Relaxed structures from a DFT study of Pt(MeCp)(CH2)(CH3)2 adsorbed on Pt(111)

They can include metastable forms and reference structures, such as a clean host or a free molecule. Learned potentials proposed many of the starting structures, and made any amorphous part.

A slab (C9H15Pt101), relaxed in rev-vdW-DF2 with the first 50 atoms held:
125
Lattice="13.9799 0 0 -6.99 12.107 0 0 0 25" pbc="T T F"
Pt 0 0 6
Pt 2.796 0 6
Pt 5.592 0 6
Pt 8.388 0 6
Pt 11.184 0 6
Pt -1.398 2.421 6
Pt 1.398 2.421 6
Pt 4.194 2.421 6
Pt 6.99 2.421 6
Pt 9.786 2.421 6
Pt -2.796 4.843 6
Pt 0 4.843 6
Pt 2.796 4.843 6
Pt 5.592 4.843 6
Pt 8.388 4.843 6
Pt -4.194 7.264 6
Pt -1.398 7.264 6
Pt 1.398 7.264 6
Pt 4.194 7.264 6
Pt 6.99 7.264 6
Pt -5.592 9.686 6
Pt -2.796 9.686 6
Pt 0 9.686 6
Pt 2.796 9.686 6
Pt 5.592 9.686 6
Pt 0 1.614 8.283
Pt 2.796 1.614 8.283
Pt 5.592 1.614 8.283
Pt 8.388 1.614 8.283
Pt 11.184 1.614 8.283
Pt -1.398 4.036 8.283
Pt 1.398 4.036 8.283
Pt 4.194 4.036 8.283
Pt 6.99 4.036 8.283
Pt 9.786 4.036 8.283
Pt -2.796 6.457 8.283
Pt 0 6.457 8.283
Pt 2.796 6.457 8.283
Pt 5.592 6.457 8.283
Pt 8.388 6.457 8.283
Pt -4.194 8.878 8.283
Pt -1.398 8.878 8.283
Pt 1.398 8.878 8.283
Pt 4.194 8.878 8.283
Pt 6.99 8.878 8.283
Pt -5.592 11.3 8.283
Pt -2.796 11.3 8.283
Pt 0 11.3 8.283
Pt 2.796 11.3 8.283
Pt 5.592 11.3 8.283
Pt 6.98 0.814 10.542
Pt 9.782 0.816 10.532
Pt 12.577 0.819 10.544
Pt 8.375 3.235 10.536
Pt 6.984 5.646 10.526
Pt -2.805 8.072 10.539
Pt -0.011 8.072 10.527
Pt 2.799 8.086 10.537
Pt 5.597 8.072 10.533
Pt 8.393 8.059 10.535
Pt -4.199 10.498 10.528
Pt -1.41 10.504 10.536
Pt 1.392 10.498 10.538
Pt 4.195 10.502 10.539
Pt 6.989 10.496 10.532
Pt 1.398 0.819 10.553
Pt 4.184 0.838 10.569
Pt 0.013 3.212 10.569
Pt 2.785 3.246 10.594
Pt 5.556 3.223 10.576
Pt 11.194 3.243 10.573
Pt -1.402 5.641 10.564
Pt 4.17 5.647 10.577
Pt 9.816 5.63 10.603
Pt 1.427 5.654 10.566
Pt 5.574 0.005 12.839
Pt 8.365 0.011 12.835
Pt 11.167 0.012 12.837
Pt 6.964 2.425 12.838
Pt 9.751 2.406 12.811
Pt 0.046 4.878 12.765
Pt 5.615 4.876 12.811
Pt 8.346 4.854 12.836
Pt -1.41 7.304 12.827
Pt 4.209 7.331 12.83
Pt 6.986 7.287 12.84
Pt 9.763 7.298 12.847
Pt 1.379 7.353 12.818
Pt -2.808 9.694 12.835
Pt -0.016 9.719 12.832
Pt 2.789 9.722 12.839
Pt 5.583 9.705 12.834
Pt 8.37 9.686 12.831
Pt -4.209 12.067 12.82
Pt 6.964 12.081 12.834
Pt 1.363 2.363 12.935
Pt 12.561 2.397 12.883
Pt 4.13 2.411 12.981
Pt 2.783 4.945 13.023
Pt 11.124 4.868 13.04
C 3.377 2.798 14.936
C 1.871 2.541 14.963
Pt -1.004 4.19 15.031
C 3.485 4.286 14.983
C 10.948 4.591 15.042
C 2.193 4.87 15.181
H 10.318 3.735 15.321
H 4.421 4.779 15.263
H 1.575 1.601 15.447
C 1.205 3.793 15.477
H 2.056 5.892 15.539
H 10.663 5.508 15.575
H 4.102 0.93 15.772
C 4.209 2.012 15.934
H 5.276 2.269 15.862
H -0.799 6.601 15.938
H -0.801 1.899 16.247
C -0.844 5.658 16.504
C -1.31 2.812 16.583
H 1.042 3.733 16.566
H 11.598 2.622 16.712
H 3.861 2.245 16.959
H 0.07 5.514 17.094
H -1.717 5.65 17.167
H -0.877 3.18 17.524

A slab (C9H15Pt101), relaxed in rev-vdW-DF2 with the first 50 atoms held:
125
Lattice="13.9799 0 0 -6.99 12.107 0 0 0 25" pbc="T T F"
Pt 0 0 6
Pt 2.796 0 6
Pt 5.592 0 6
Pt 8.388 0 6
Pt 11.184 0 6
Pt -1.398 2.421 6
Pt 1.398 2.421 6
Pt 4.194 2.421 6
Pt 6.99 2.421 6
Pt 9.786 2.421 6
Pt -2.796 4.843 6
Pt 0 4.843 6
Pt 2.796 4.843 6
Pt 5.592 4.843 6
Pt 8.388 4.843 6
Pt -4.194 7.264 6
Pt -1.398 7.264 6
Pt 1.398 7.264 6
Pt 4.194 7.264 6
Pt 6.99 7.264 6
Pt -5.592 9.686 6
Pt -2.796 9.686 6
Pt 0 9.686 6
Pt 2.796 9.686 6
Pt 5.592 9.686 6
Pt 0 1.614 8.283
Pt 2.796 1.614 8.283
Pt 5.592 1.614 8.283
Pt 8.388 1.614 8.283
Pt 11.184 1.614 8.283
Pt -1.398 4.036 8.283
Pt 1.398 4.036 8.283
Pt 4.194 4.036 8.283
Pt 6.99 4.036 8.283
Pt 9.786 4.036 8.283
Pt -2.796 6.457 8.283
Pt 0 6.457 8.283
Pt 2.796 6.457 8.283
Pt 5.592 6.457 8.283
Pt 8.388 6.457 8.283
Pt -4.194 8.878 8.283
Pt -1.398 8.878 8.283
Pt 1.398 8.878 8.283
Pt 4.194 8.878 8.283
Pt 6.99 8.878 8.283
Pt -5.592 11.3 8.283
Pt -2.796 11.3 8.283
Pt 0 11.3 8.283
Pt 2.796 11.3 8.283
Pt 5.592 11.3 8.283
Pt 6.985 0.805 10.524
Pt -0.014 3.228 10.524
Pt 2.799 3.242 10.533
Pt 5.599 3.231 10.531
Pt 8.395 3.217 10.534
Pt 11.178 3.227 10.54
Pt -1.41 5.66 10.536
Pt 1.393 5.654 10.538
Pt 4.198 5.659 10.538
Pt 6.991 5.654 10.532
Pt 9.781 5.655 10.529
Pt -0.009 8.076 10.542
Pt 2.793 8.078 10.532
Pt 5.589 8.086 10.546
Pt 1.385 10.499 10.534
Pt 1.424 0.805 10.576
Pt 4.17 0.804 10.576
Pt 9.817 0.789 10.596
Pt 12.582 0.795 10.573
Pt -2.804 8.098 10.565
Pt 8.389 8.086 10.554
Pt -4.204 10.51 10.592
Pt -1.433 10.487 10.574
Pt 4.204 10.508 10.568
Pt 7.005 10.482 10.573
Pt 0.058 0.03 12.796
Pt 5.62 0.035 12.807
Pt 8.349 0.011 12.832
Pt 6.99 2.446 12.841
Pt -1.408 2.454 12.835
Pt 1.38 2.509 12.803
Pt 4.216 2.488 12.826
Pt 9.766 2.453 12.847
Pt 8.374 4.843 12.832
Pt 11.175 4.846 12.835
Pt -0.015 4.873 12.832
Pt 2.792 4.879 12.837
Pt 5.587 4.862 12.836
Pt 6.97 7.238 12.835
Pt 9.772 7.222 12.819
Pt -1.413 7.265 12.841
Pt 1.378 7.272 12.835
Pt 4.18 7.274 12.837
Pt -0.021 9.688 12.835
Pt 2.764 9.666 12.806
Pt 8.352 9.636 12.941
Pt 5.575 9.663 12.874
Pt 11.122 0.021 13.025
Pt 2.799 0.106 13.037
Pt -2.855 9.668 12.962
C -3.634 10.067 14.892
C -5.128 9.83 14.978
C -3.481 11.535 15
C 3.939 11.819 15.018
Pt 5.969 11.458 15.062
C 2.245 0.055 15.266
H 3.321 10.948 15.282
H -2.528 12.002 15.265
H 1.247 1.956 15.545
H 8.541 8.892 15.455
H -2.989 9.431 15.517
C -5.762 11.093 15.503
H 10.615 0.618 15.556
H 3.026 2.029 15.648
C 2.145 1.416 15.883
H 6.087 9.024 15.946
H 12.909 1.605 16.336
C 5.677 9.913 16.443
H 4.606 9.781 16.636
H -5.957 11.017 16.586
C 12.934 0.583 16.745
H 2.075 1.309 16.981
H -0.146 0.429 17.35
H 12.043 0.4 17.357
H 6.206 10.122 17.382
